Relaxed surfaces of Y9Hf2N13 (P4/mmm)

Miller indices refer to the conventional cell with roughly a = 3.4 Å, c = 29.8 Å. A slab's termination, or an adsorbate's site, needn't be the most stable one. Unless it was free, the lattice is the bulk crystal's, which may come from another functional.

A (001) slab (2 Hf, 13 N and 9 Y atoms), relaxed in r2SCAN with the first 16 atoms held:
24
Lattice="3.3859 0 0 0 3.3859 0 0 0 43.102" pbc="T T F"
N 0 0 13.186
Y 1.693 1.693 13.36
N 1.693 1.693 15.771
Y 0 0 15.866
N 0 0 18.249
Y 1.693 1.693 18.324
N 1.693 1.693 20.746
Y 0 0 20.783
N 0 0 23.236
Y 1.693 1.693 23.236
Y 0 0 25.69
N 1.693 1.693 25.727
Y 1.693 1.693 28.149
N 0 0 28.223
Y 0 0 30.607
N 1.693 1.693 30.702
N 0 0 7.596
N 0 0 8.703
N 1.693 1.693 11.004
Hf 0 0 11.063
Y 1.693 1.693 33.074
N 0 0 33.315
Hf 0 0 35.349
N 1.693 1.693 35.485

A (110) slab (10 Hf, 65 N and 45 Y atoms), relaxed in r2SCAN:
120
Lattice="4.7884 0 0 0 30.036 0 0 0 24.8767" pbc="T T F"
Y 0 0 7.585
N 2.394 0 7.604
Y 2.394 2.434 7.583
N 0 2.488 7.602
Y 0 4.888 7.585
N 2.394 4.998 7.605
Y 2.394 7.331 7.598
N 0 7.484 7.64
N 0 22.552 7.64
Y 2.394 22.705 7.598
N 2.394 25.038 7.605
Y 0 25.148 7.585
N 0 27.548 7.602
Y 2.394 27.602 7.583
Y 0 9.955 7.69
Y 0 20.081 7.69
N 2.394 10.176 7.758
N 2.394 14.442 7.79
N 2.394 15.594 7.79
N 2.394 19.86 7.758
N 0 12.216 8.119
Hf 2.394 12.245 8.138
N 0 17.82 8.119
Hf 2.394 17.791 8.138
N 0 0 9.941
N 2.394 2.46 9.939
N 0 4.922 9.941
N 0 25.114 9.941
N 2.394 27.576 9.939
Y 2.394 0 9.985
Y 0 2.443 9.984
Y 2.394 4.879 9.982
Y 0 7.326 9.98
N 2.394 7.374 9.958
Y 0 22.71 9.98
N 2.394 22.662 9.958
Y 2.394 25.157 9.982
Y 0 27.593 9.984
Y 2.394 9.743 10.082
N 0 9.917 10.056
N 0 20.119 10.056
Y 2.394 20.293 10.082
N 2.394 12.15 10.192
Hf 0 12.152 10.212
Hf 0 17.884 10.212
N 2.394 17.886 10.192
N 0 14.453 10.33
N 0 15.583 10.33
Y 0 0 12.438
N 2.394 0 12.438
Y 2.394 2.437 12.438
N 0 2.457 12.438
Y 0 4.875 12.438
N 2.394 4.92 12.438
Y 2.394 7.276 12.438
N 0 7.35 12.438
Y 0 9.744 12.438
N 2.394 9.933 12.438
N 0 12.108 12.438
Hf 2.394 12.135 12.438
N 2.394 14.447 12.438
N 2.394 15.589 12.438
N 0 17.928 12.438
Hf 2.394 17.901 12.438
N 2.394 20.103 12.438
Y 0 20.292 12.438
N 0 22.686 12.438
Y 2.394 22.76 12.438
N 2.394 25.116 12.438
Y 0 25.161 12.438
N 0 27.579 12.438
Y 2.394 27.599 12.438
N 0 14.453 14.546
N 0 15.583 14.546
N 2.394 12.15 14.685
Hf 0 12.152 14.665
Hf 0 17.884 14.665
N 2.394 17.886 14.685
Y 2.394 9.743 14.794
N 0 9.917 14.821
N 0 20.119 14.821
Y 2.394 20.293 14.794
N 0 0 14.936
Y 2.394 0 14.891
Y 0 2.443 14.893
N 2.394 2.46 14.938
N 0 4.922 14.935
Y 2.394 4.879 14.894
Y 0 7.326 14.897
N 2.394 7.374 14.919
Y 0 22.71 14.897
N 2.394 22.662 14.919
N 0 25.114 14.935
Y 2.394 25.157 14.894
Y 0 27.593 14.893
N 2.394 27.576 14.938
Hf 2.394 12.245 16.739
Hf 2.394 17.791 16.739
N 0 12.216 16.757
N 0 17.82 16.757
N 2.394 10.176 17.119
N 2.394 14.442 17.086
N 2.394 15.594 17.086
N 2.394 19.86 17.119
N 0 7.484 17.237
Y 0 9.955 17.187
Y 0 20.081 17.187
N 0 22.552 17.237
Y 0 0 17.292
N 2.394 0 17.273
Y 2.394 2.434 17.294
N 0 2.488 17.274
Y 0 4.888 17.292
N 2.394 4.998 17.271
Y 2.394 7.331 17.279
Y 2.394 22.705 17.279
N 2.394 25.038 17.271
Y 0 25.148 17.292
N 0 27.548 17.274
Y 2.394 27.602 17.294

A (111) slab (10 Hf, 65 N and 45 Y atoms), relaxed in r2SCAN with the first 44 atoms held:
120
Lattice="4.7884 0 0 2.3942 30.1313 0 0 0 27.0556" pbc="T T F"
N 2.394 2.102 11.473
Y 4.788 2.065 11.47
Y 2.394 4.517 11.665
N 4.788 4.591 11.671
Y 4.788 6.967 11.861
N 2.394 7.061 11.868
Y 2.394 9.464 12.06
N 4.788 9.638 12.074
N 2.394 11.793 12.245
Hf 4.788 11.797 12.246
N 4.788 14.024 12.423
N 4.788 15.156 12.514
N 2.394 17.387 12.691
Hf 4.788 17.383 12.691
N 4.788 19.542 12.863
Y 2.394 19.716 12.877
N 2.394 22.119 13.068
Y 4.788 22.214 13.076
N 4.788 24.589 13.265
Y 2.394 24.663 13.271
N 2.394 27.078 13.464
Y 4.788 27.115 13.467
Y 2.394 29.561 13.662
N 4.788 29.561 13.662
Y 2.394 1.875 13.857
N 4.788 1.912 13.86
Y 4.788 4.326 14.052
N 2.394 4.401 14.058
Y 2.394 6.776 14.247
N 4.788 6.871 14.255
Y 4.788 9.274 14.446
N 2.394 9.448 14.46
Hf 2.394 11.606 14.632
N 4.788 11.603 14.632
N 2.394 13.833 14.81
N 2.394 14.966 14.9
Hf 2.394 17.193 15.078
N 4.788 17.197 15.078
N 2.394 19.352 15.25
Y 4.788 19.525 15.264
N 4.788 21.928 15.455
Y 2.394 22.023 15.463
N 2.394 24.399 15.652
Y 4.788 24.473 15.658
N 4.788 15.57 5.714
N 4.788 16.27 6.579
N 4.788 19.733 8.194
Y 2.394 20.01 8.159
N 2.394 22.437 8.275
Y 4.788 22.641 8.262
N 2.394 17.697 8.352
Hf 4.788 17.729 8.376
Y 2.394 25.075 8.448
N 4.788 24.946 8.452
Y 4.788 27.529 8.647
N 2.394 27.462 8.657
Y 2.394 29.969 8.858
N 4.788 29.964 8.876
Y 2.394 2.272 9.081
N 4.788 2.317 9.103
Y 4.788 4.721 9.284
N 2.394 4.808 9.311
Y 2.394 7.149 9.486
N 4.788 7.263 9.519
Y 4.788 9.704 9.678
N 2.394 9.907 9.748
N 4.788 11.937 10.171
Hf 2.394 11.971 10.215
N 2.394 14.195 10.226
N 2.394 15.332 10.341
N 4.788 17.573 10.443
Hf 2.394 17.549 10.47
N 2.394 19.832 10.494
Y 4.788 19.986 10.565
Y 2.394 22.407 10.636
N 4.788 22.364 10.587
N 2.394 24.825 10.776
Y 4.788 24.863 10.836
Y 2.394 27.308 11.031
N 4.788 27.295 10.984
N 2.394 29.763 11.198
Y 4.788 29.754 11.243
Y 2.394 26.915 15.887
N 4.788 26.886 15.929
N 2.394 29.356 16.14
Y 4.788 29.361 16.097
Y 4.788 1.677 16.298
N 2.394 1.694 16.355
Y 2.394 4.124 16.489
N 4.788 4.166 16.551
N 2.394 6.626 16.741
Y 4.788 6.583 16.687
Y 2.394 9.007 16.753
N 4.788 9.161 16.833
Hf 4.788 11.466 16.839
N 2.394 11.411 16.901
N 4.788 13.658 16.946
N 4.788 14.799 17.072
Hf 4.788 17.012 17.109
N 2.394 17.056 17.15
N 4.788 19.081 17.577
Y 2.394 19.285 17.645
N 2.394 21.727 17.806
Y 4.788 21.837 17.837
N 4.788 24.172 18.019
Y 2.394 24.258 18.047
N 2.394 26.669 18.247
Y 4.788 26.709 18.271
Y 2.394 29.15 18.482
N 4.788 29.167 18.467
Y 2.394 1.457 18.685
N 4.788 1.535 18.676
Y 4.788 3.909 18.878
N 2.394 4.053 18.878
Hf 2.394 11.257 18.922
N 4.788 11.328 18.995
Y 2.394 6.346 19.06
N 4.788 6.576 19.054
N 2.394 9.28 19.122
Y 4.788 8.985 19.155

A (112) slab (10 Hf, 65 N and 45 Y atoms), relaxed in r2SCAN with the first 50 atoms held:
120
Lattice="4.7884 0 0 0 30.4153 0 0 0 28.6036" pbc="T T F"
N 0 28.908 11.937
Y 2.394 28.908 11.937
N 2.394 14.261 12.027
Y 0 0.915 12.324
N 2.394 0.952 12.33
N 0 16.471 12.379
Hf 2.394 16.467 12.379
Y 2.394 3.344 12.711
N 0 3.417 12.723
N 2.394 18.606 12.72
Y 0 18.778 12.747
Y 0 5.771 13.098
N 2.394 5.865 13.113
N 0 21.158 13.126
Y 2.394 21.252 13.141
Y 2.394 8.245 13.492
N 0 8.417 13.52
N 2.394 23.606 13.517
Y 0 23.679 13.528
Hf 0 10.556 13.861
N 2.394 10.552 13.86
N 0 26.071 13.91
Y 2.394 26.108 13.916
N 0 12.762 14.212
Y 0 28.531 14.302
N 2.394 28.531 14.302
N 0 13.884 14.391
Y 2.394 0.538 14.688
N 0 0.575 14.694
Hf 0 16.09 14.743
N 2.394 16.094 14.744
Y 0 2.967 15.075
N 2.394 3.04 15.087
N 0 18.229 15.084
Y 2.394 18.401 15.111
Y 2.394 5.394 15.462
N 0 5.488 15.477
N 2.394 20.781 15.491
Y 0 20.875 15.506
Y 0 7.868 15.857
N 2.394 8.04 15.884
N 0 23.229 15.881
Y 2.394 23.302 15.893
N 0 10.175 16.224
Hf 2.394 10.179 16.225
Y 0 25.731 16.28
N 2.394 25.694 16.274
N 2.394 12.385 16.577
N 0 28.154 16.666
Y 2.394 28.154 16.666
N 0 17.063 8.064
Hf 2.394 17.154 8.127
N 2.394 19.141 8.071
Y 0 19.439 8.06
N 0 21.809 8.364
Y 2.394 22.056 8.38
N 2.394 24.331 8.74
Y 0 24.482 8.757
N 0 26.831 9.157
Y 2.394 26.908 9.157
Y 0 29.312 9.573
N 2.394 29.299 9.584
N 0 13.399 9.879
N 0 1.335 9.988
Y 2.394 1.305 9.965
N 0 14.5 10.04
N 2.394 16.843 10.124
Hf 0 16.838 10.197
Y 0 3.737 10.355
N 2.394 3.815 10.385
N 0 19.051 10.373
Y 2.394 19.223 10.469
Y 2.394 6.143 10.747
Y 0 21.634 10.728
N 2.394 21.597 10.665
N 0 6.25 10.787
N 0 24.032 11.049
Y 0 8.683 11.14
Y 2.394 24.066 11.117
N 2.394 8.883 11.22
Y 0 26.487 11.515
N 2.394 26.479 11.453
N 0 10.866 11.83
Hf 2.394 10.917 11.846
N 2.394 13.123 11.859
N 2.394 13.523 16.745
Hf 2.394 15.729 16.757
N 0 15.78 16.773
Y 0 0.159 17.088
N 2.394 0.167 17.15
N 2.394 17.763 17.384
Y 2.394 2.581 17.487
Y 0 17.963 17.464
N 0 2.614 17.554
N 0 20.396 17.817
Y 0 5.012 17.876
N 2.394 5.049 17.939
Y 2.394 20.503 17.857
Y 2.394 7.423 18.135
N 0 7.595 18.231
N 2.394 22.831 18.218
Y 0 22.909 18.248
Hf 0 9.808 18.407
N 2.394 9.803 18.48
N 0 12.147 18.564
N 0 25.311 18.615
Y 2.394 25.341 18.638
N 0 13.247 18.724
Y 0 27.749 19.03
N 2.394 27.762 19.019
N 0 30.231 19.447
Y 2.394 30.153 19.447
Y 0 2.164 19.846
N 2.394 2.315 19.864
Y 2.394 4.59 20.224
N 0 4.837 20.24
Y 0 7.207 20.544
N 2.394 7.505 20.532
Hf 2.394 9.492 20.476
N 0 9.584 20.54

A (112) slab (10 Hf, 65 N and 45 Y atoms), relaxed in r2SCAN:
120
Lattice="4.7884 0 0 0 30.4153 0 0 0 27.108" pbc="T T F"
Y 2.394 22.279 7.563
N 0 22.279 7.655
Y 2.394 9.545 8.039
Y 0 24.538 8.008
N 2.394 24.467 8.025
N 0 9.698 8.135
N 0 26.922 8.421
Y 2.394 26.927 8.388
N 0 13.695 8.658
Y 0 29.304 8.771
N 2.394 29.301 8.806
N 2.394 11.483 8.919
N 0 14.831 8.869
Hf 0 11.539 8.979
N 0 1.305 9.186
Y 2.394 1.272 9.152
Y 0 3.656 9.528
N 2.394 3.725 9.566
Y 2.394 19.046 9.737
Hf 0 16.785 9.808
N 2.394 16.804 9.789
N 0 18.877 9.787
N 2.394 21.538 9.814
Y 0 21.603 9.813
Y 2.394 6.003 9.894
N 0 6.116 9.954
Y 0 8.496 10.185
N 2.394 8.724 10.214
N 0 24.058 10.345
Y 2.394 24.104 10.372
N 2.394 26.485 10.713
Y 0 26.516 10.756
N 0 10.916 10.931
Hf 2.394 10.96 10.966
N 0 28.921 11.111
Y 2.394 28.923 11.144
N 2.394 13.139 11.437
Y 0 0.909 11.534
N 2.394 0.926 11.498
N 2.394 14.27 11.603
N 0 3.345 11.873
Y 2.394 3.296 11.92
N 0 16.54 11.85
Hf 2.394 16.508 11.864
N 2.394 18.789 12.083
Y 0 18.943 12.139
N 2.394 5.761 12.236
Y 0 5.685 12.261
N 0 21.268 12.413
Y 2.394 21.306 12.375
Y 2.394 8.11 12.608
N 0 8.306 12.641
Y 0 23.694 12.742
N 2.394 23.658 12.756
Hf 0 10.408 13.049
N 2.394 10.414 13.061
N 0 26.107 13.164
Y 2.394 26.125 13.165
N 0 12.766 13.461
N 0 13.88 13.647
Y 0 28.531 13.554
N 2.394 28.531 13.554
N 0 0.539 13.944
Y 2.394 0.521 13.943
N 2.394 16.232 14.047
Hf 0 16.238 14.059
Y 0 2.952 14.366
N 2.394 2.988 14.352
N 0 18.34 14.467
Y 2.394 18.536 14.5
Y 2.394 5.34 14.733
N 0 5.378 14.695
Y 0 20.961 14.847
N 2.394 20.885 14.872
Y 0 7.703 14.969
N 2.394 7.857 15.025
Hf 2.394 10.138 15.244
N 0 23.301 15.235
Y 2.394 23.35 15.188
N 0 10.106 15.258
N 2.394 12.376 15.505
Y 0 25.737 15.573
N 2.394 25.72 15.61
N 2.394 13.507 15.671
N 0 28.14 15.997
Y 2.394 28.138 15.964
Hf 2.394 15.686 16.142
N 0 15.73 16.177
Y 0 0.13 16.352
N 2.394 0.161 16.395
Y 2.394 2.542 16.736
N 0 2.588 16.763
N 2.394 17.922 16.894
Y 0 18.15 16.923
N 0 20.531 17.154
Y 2.394 20.643 17.214
Y 0 5.044 17.295
N 2.394 5.108 17.294
N 0 7.769 17.321
N 2.394 9.842 17.319
Hf 0 9.861 17.3
Y 2.394 7.6 17.371
N 2.394 22.921 17.542
Y 0 22.99 17.58
N 0 25.341 17.922
Y 2.394 25.374 17.956
Hf 0 15.107 18.129
N 0 11.815 18.239
N 2.394 15.163 18.189
Y 0 27.757 18.337
N 2.394 27.76 18.302
N 0 12.951 18.45
N 0 30.139 18.687
Y 2.394 30.134 18.72
N 0 16.948 18.973
Y 0 2.109 19.1
N 2.394 2.179 19.083
Y 2.394 17.101 19.069
N 0 4.367 19.453
Y 2.394 4.367 19.545
